Relaxed structures from a DFT study of these cases:
- solid C2H8GeO (SMILES CO[CH2][GeH3]); molecular crystal, 8 formula units per primitive cell, hypothetical packing copied from the Si analogue
- gaseous C2H8GeO (SMILES CO[CH2][GeH3]); 8 formula units per primitive cell, hypothetical packing copied from the Si analogue

They can include metastable forms, forms that only their symmetry keeps from distorting, and reference structures, such as a clean host or a free molecule. Many lattices were held, and may come from another functional.

The crystal (C2H8GeO), relaxed in rev-vdW-DF2 with the lattice free:
{"group": "Pna2_1", "cell": {"a": 29.615, "b": 4.523, "c": 7.24}, "sites": [["C", "4a", 0.0003, 0.3091, 0.9189], ["C", "4a", 0.076, 0.2605, 0.0133], ["C", "4a", 0.1748, 0.6756, 0.9766], ["C", "4a", 0.2499, 0.1746, 0.581], ["Ge", "4a", 0.0617, 0.811, 0.4818], ["Ge", "4a", 0.1881, 0.2899, 0.511], ["H", "4a", 0.0033, 0.5531, 0.9229], ["H", "4a", 0.0076, 0.2344, 0.7763], ["H", "4a", 0.0654, 0.1502, 0.4809], ["H", "4a", 0.0749, 0.6987, 0.6753], ["H", "4a", 0.0796, 0.5039, 0.0208], ["H", "4a", 0.0871, 0.1856, 0.8749], ["H", "4a", 0.0952, 0.6859, 0.3392], ["H", "4a", 0.0973, 0.1576, 0.12], ["H", "4a", 0.1533, 0.7593, 0.8647], ["H", "4a", 0.1542, 0.1701, 0.6539], ["H", "4a", 0.1623, 0.7586, 0.1111], ["H", "4a", 0.1738, 0.4307, 0.9784], ["H", "4a", 0.1762, 0.164, 0.3194], ["H", "4a", 0.1838, 0.6284, 0.5034], ["H", "4a", 0.2419, 0.7723, 0.2173], ["H", "4a", 0.2483, 0.4311, 0.095], ["O", "4a", 0.0304, 0.1746, 0.0487], ["O", "4a", 0.2197, 0.7774, 0.9417]]}

A free molecule (2 C, 1 Ge, 8 H and 1 O atoms), relaxed in rev-vdW-DF2:
12
pbc="F F F"
H -2.135 0.872 1.744
H -1.598 1.868 0.346
H -0.519 1.662 1.77
H 0.129 0.901 -1.097
H 1.203 0.696 0.32
H 2.238 -1.249 -1.876
H -0.103 -2.152 -1.82
H 1.404 -2.44 0.169
O -0.746 -0.032 0.56
C -1.272 1.16 1.131
C 0.388 0.219 -0.262
Ge 1.011 -1.506 -0.984
